Relaxed structures from a DFT study of Gd on Hf's site in HfZrO4 (P-1)

They can include metastable forms and reference structures, such as a clean host or a free molecule. Learned potentials proposed many of the starting structures, and made any amorphous part.

A periodic cell (GdHf11O48Zr12, net moment 1 μB), relaxed in DD-RSH-CAM:
72
Lattice="-6.0065 5.1987 -5.2178 -6.0416 -5.2094 -5.2139 -3.3502 0.0228 10.493" pbc="T T T"
O -8.536 -0.908 -7.033
Zr -10.286 0.157 -6.641
Hf -7.393 -2.41 -6.294
Hf -7.355 2.826 -6.307
O -9.092 1.715 -6.077
O -10.94 -1.285 -5.292
O -6.363 -3.994 -5.159
O -6.245 1.323 -5.081
O -11.366 1.257 -5.035
O -8.123 -1.729 -4.391
O -8.108 3.488 -4.441
Hf -9.829 -2.83 -4.09
Hf -9.833 2.414 -4.118
Zr -6.97 -0.173 -3.682
Zr -12.062 -0.231 -3.64
O -8.647 0.915 -3.39
O -10.494 -1.35 -2.687
O -5.305 3.896 -2.713
O -5.457 -1.204 -2.614
O -10.925 1.345 -2.456
O -5.806 1.399 -2.479
O -5.82 -3.904 -2.388
O -12.805 -0.914 -1.784
O -7.733 -0.906 -1.798
O -2.547 -0.878 -1.819
O -7.648 4.292 -1.821
Zr -14.5 0.236 -1.462
Zr -9.374 0.227 -1.491
Zr -4.249 0.232 -1.502
Hf -6.483 -2.369 -1.057
Hf -6.476 2.815 -1.063
O -8.179 -3.5 -0.753
O -8.167 1.711 -0.758
O -3.077 1.744 -0.772
O -10.017 -1.295 -0.078
O -4.91 -1.27 -0.082
O -10.462 1.246 0.168
O -5.366 1.267 0.154
O -7.217 -1.718 0.827
O -12.359 -1.628 0.846
O -7.201 3.481 0.816
Hf -8.908 -2.852 1.124
Hf -8.926 2.414 1.115
Zr -0.897 -0.212 1.521
Zr -11.003 -0.291 1.564
Zr -6.043 -0.208 1.56
O -7.764 -4.355 1.835
O -2.602 0.886 1.841
O -12.816 0.767 1.858
O -7.745 0.906 1.866
O -9.541 -1.362 2.531
O -4.477 -1.339 2.513
O -9.586 3.863 2.546
O -10.051 -3.835 2.762
O -10.064 1.342 2.777
O -4.909 1.349 2.77
O -6.774 -0.861 3.462
Zr -3.328 0.22 3.73
Zr -8.465 0.273 3.763
Hf -5.576 -2.379 4.164
Hf -5.561 2.828 4.169
O -7.261 -3.505 4.375
O -7.266 1.74 4.505
O -3.937 -1.256 5.109
O -9.265 -1.14 5.112
O -9.125 3.946 5.163
O -4.462 1.287 5.376
O -6.17 -1.704 6.04
Gd -8.11 -2.673 6.362
Hf -8.029 2.431 6.375
Zr -5.123 -0.186 6.788
O -6.848 0.917 7.095
